Trigonal MnMo4 from first principles

MnMo4 was modelled from VMo4 (R-3m; itself a constructed crystal) by replacing V by Cr, then replacing Cr by Mn.

Method
The geometry is from r2SCAN (our DFT code, 500 eV cutoff) under symmetry constraints. Values from the hybrid HSE06 (our DFT code) and PBEsol (our DFT code) follow a separate relaxation.

Computing times, on virtual CPUs of a shared AMD EPYC server
Method | k-points | One run
r2SCAN (our DFT code) | 11×11×11 | 91 s on 1 CPU
PBEsol (our DFT code) | 11×11×11 | 65 s on 1 CPU
MS-PBEl (VASP) | 11×11×11 | not given
r2SCAN (our DFT code, second run) | 11×11×11 | 69 s on 1 CPU
HSE06 (our DFT code) | 9×9×9 | 42 s on 12 CPUs
One run is the wall time to compute the 5-atom cell from scratch, at fixed geometry with those k-points, plus any analysis of its bands, orbitals and charges, which differs between methods.

r2SCAN tends to overstate a metal's moments. The formation energy's elemental references include antiferromagnetic fcc Mn. HSE06 tends to make a metal's bands too wide and its moments too large, so a GGA is often nearer to measurement. The density of states is a broadened average over interpolated bands, and can be 20% or more from the value at the Fermi level itself. Bulk MnMo4 was computed with parallel spins. At its relaxed geometry under PBEsol, the lower of two antiparallel starts ends about 15 meV per magnetic atom lower, so the moment, gap and stability given are not the ground state's. That test may not hold for r2SCAN, which finds much larger moments.

Properties
Property | r2SCAN | HSE06 | PBEsol
Formation energy (eV/atom) | 0.085 | n/a | 0.101
Spin moment per atom (μB) | 0.59 | 0.76 | 0.18
Volume per atom (Å³) | 15.27 | n/a | 14.47
Bulk modulus (GPa) | n/a | n/a | 218
Density of states at E_F (states/eV per atom) | 0.81 | 0.69 | 1.11

It has no band gap in r2SCAN. It has none in HSE06 either.

Stability
At 0 K, r2SCAN finds no imaginary vibration at the zone centre. In r2SCAN it is unstable against its elements.

Structure
The crystal is trigonal (R-3m). Its primitive cell in JSON:
{"lattice_angstrom": [[2.2131, 1.2777, 4.5003], [-2.2131, 1.2777, 4.5003], [0.0, -2.5554, 4.5003]], "species": ["Mn", "Mo", "Mo", "Mo", "Mo"], "fractional": [[0.0, 0.0, 0.0], [0.2059, 0.2059, 0.2059], [0.7941, 0.7941, 0.7941], [0.4026, 0.4026, 0.4026], [0.5974, 0.5974, 0.5974]]}